Relaxed crystal structures

LiSrAlN2 (P21/c), relaxed in r2SCAN:
{"group": "P2_1/c", "cell": {"a": 5.969, "b": 7.181, "c": 5.955, "beta": 89.4}, "sites": [["Sr", "4e", 0.5412, 0.1315, 0.74], ["Li", "4e", 0.1183, 0.5685, 0.1091], ["Al", "4e", 0.1081, 0.1446, 0.0627], ["N", "4e", 0.2086, 0.1506, 0.3826], ["N", "4e", 0.2077, 0.9095, 0.9278]]}

Li4SrCa3Al4N8 (P1), relaxed in r2SCAN:
{"group": "P1", "cell": {"a": 5.822, "b": 6.916, "c": 5.828, "alpha": 90.12, "beta": 90.05, "gamma": 90.4}, "sites": [["Sr", "1a", 0.5285, 0.1283, 0.7347], ["Ca", "1a", 0.4711, 0.6285, 0.7561], ["Ca", "1a", 0.4693, 0.8705, 0.255], ["Ca", "1a", 0.5306, 0.3722, 0.2401], ["Li", "1a", 0.133, 0.5983, 0.0922], ["Li", "1a", 0.875, 0.0926, 0.4058], ["Li", "1a", 0.8723, 0.4095, 0.9048], ["Li", "1a", 0.1288, 0.8975, 0.5936], ["Al", "1a", 0.1166, 0.1419, 0.0724], ["Al", "1a", 0.8811, 0.6398, 0.4249], ["Al", "1a", 0.8814, 0.857, 0.9304], ["Al", "1a", 0.1179, 0.3629, 0.5686], ["N", "1a", 0.2274, 0.1508, 0.387], ["N", "1a", 0.7675, 0.6461, 0.1083], ["N", "1a", 0.7768, 0.8464, 0.6095], ["N", "1a", 0.2209, 0.3572, 0.8911], ["N", "1a", 0.2084, 0.893, 0.9369], ["N", "1a", 0.7915, 0.3975, 0.5609], ["N", "1a", 0.7911, 0.1006, 0.073], ["N", "1a", 0.2128, 0.6079, 0.4326]]}

Li2SrCaAl6N8 (P42/m), relaxed in r2SCAN:
{"group": "P4_2/m", "cell": {"a": 7.956, "c": 6.402}, "sites": [["Sr", "2e", 0, 0, 0.25], ["Ca", "2b", 0.5, 0.5, 0], ["Li", "4j", 0.3405, 0.1211, 0], ["Al", "4j", 0.8608, 0.3342, 0], ["Al", "8k", 0.2, 0.3572, 0.2476], ["N", "8k", 0.4149, 0.2473, 0.2588], ["N", "4j", 0.7418, 0.1187, 0], ["N", "4j", 0.0899, 0.2874, 0]]}

SrCaBe4Al4N8 (P4/m), relaxed in r2SCAN:
{"group": "P4/m", "cell": {"a": 7.539, "c": 3.106}, "sites": [["Sr", "1a", 0, 0, 0], ["Ca", "1d", 0.5, 0.5, 0.5], ["Be", "4j", 0.1987, 0.3623, 0], ["Al", "4k", 0.3272, 0.1364, 0.5], ["N", "4j", 0.414, 0.239, 0], ["N", "4k", 0.1058, 0.275, 0.5]]}

Li4SrAl2N4 (P21/c), relaxed in r2SCAN:
{"group": "P2_1/c", "cell": {"a": 11.707, "b": 6.948, "c": 5.822, "beta": 99.83}, "sites": [["Sr", "4e", 0.0172, 0.1298, 0.7432], ["Al", "4e", 0.3248, 0.1373, 0.1851], ["Al", "4e", 0.2027, 0.8609, 0.9995], ["Li", "4e", 0.3303, 0.6093, 0.2073], ["Li", "4e", 0.2014, 0.4055, 0.9793], ["Li", "4e", 0.4568, 0.1158, 0.8808], ["Li", "4e", 0.4379, 0.6347, 0.9169], ["N", "4e", 0.3778, 0.1495, 0.5207], ["N", "4e", 0.1503, 0.8504, 0.6631], ["N", "4e", 0.3682, 0.8937, 0.0626], ["N", "4e", 0.1581, 0.1035, 0.1231]]}

Sr2CaAl2N4 (C2/c), relaxed in r2SCAN:
{"group": "C2/c", "cell": {"a": 10.858, "b": 8.574, "c": 5.601, "beta": 93.4}, "sites": [["Sr", "8f", 0.118, 0.1402, 0.5438], ["Ca", "4e", 0, 0.405, 0.25], ["Al", "8f", 0.2972, 0.1192, 0.0766], ["N", "8f", 0.1271, 0.1882, 0.0308], ["N", "8f", 0.3383, 0.0632, 0.4017]]}

SrCa2Al2N4 (C2), relaxed in r2SCAN:
{"group": "C2", "cell": {"a": 10.701, "b": 8.43, "c": 5.549, "beta": 92.79}, "sites": [["Sr", "4c", 0.1143, 0.14, 0.2947], ["Ca", "2a", 0, 0.4078, 0], ["Ca", "2b", 0, 0.6037, 0.5], ["Ca", "4c", 0.881, 0.8587, 0.2001], ["Al", "4c", 0.2961, 0.1227, 0.834], ["Al", "4c", 0.705, 0.8854, 0.6705], ["N", "4c", 0.1266, 0.1919, 0.783], ["N", "4c", 0.8778, 0.819, 0.7333], ["N", "4c", 0.3407, 0.0737, 0.1612], ["N", "4c", 0.6673, 0.9374, 0.3418]]}

Sr4CaMgAl4N8 (C2), relaxed in r2SCAN:
{"group": "C2", "cell": {"a": 10.734, "b": 8.56, "c": 5.536, "beta": 93.62}, "sites": [["Sr", "4c", 0.1175, 0.14, 0.2867], ["Sr", "4c", 0.8852, 0.8564, 0.2235], ["Ca", "2a", 0, 0.4067, 0], ["Mg", "2b", 0, 0.5659, 0.5], ["Al", "4c", 0.3028, 0.1227, 0.8239], ["Al", "4c", 0.7002, 0.8822, 0.6748], ["N", "4c", 0.1292, 0.187, 0.7824], ["N", "4c", 0.8729, 0.8183, 0.7168], ["N", "4c", 0.3449, 0.0664, 0.1572], ["N", "4c", 0.6516, 0.9416, 0.3514]]}

SrCa2Al2N4 (Pnna), relaxed in r2SCAN:
{"group": "Pnna", "cell": {"a": 5.717, "b": 9.784, "c": 9.279}, "sites": [["Sr", "4c", 0.25, 0, 0.9011], ["Ca", "8e", 0.3897, 0.1535, 0.5839], ["Al", "4c", 0.25, 0, 0.2354], ["Al", "4d", 0.3367, 0.25, 0.25], ["N", "8e", 0.4899, 0.097, 0.338], ["N", "8e", 0.1279, 0.1478, 0.1296]]}

SrCa2Al2N4 (Cc), relaxed in r2SCAN:
{"group": "Cc", "cell": {"a": 10.763, "b": 8.4, "c": 5.536, "beta": 92.57}, "sites": [["Sr", "4a", 0.115, 0.1352, 0.545], ["Ca", "4a", 0.8798, 0.8569, 0.4614], ["Ca", "4a", 1.006, 0.4021, 0.2426], ["Al", "4a", 0.3015, 0.1199, 0.0793], ["Al", "4a", 0.7085, 0.8819, 0.915], ["N", "4a", 0.1289, 0.1875, 0.0263], ["N", "4a", 0.8777, 0.8172, 0.9695], ["N", "4a", 0.3444, 0.0694, 0.4071], ["N", "4a", 0.6687, 0.9314, 0.5858]]}
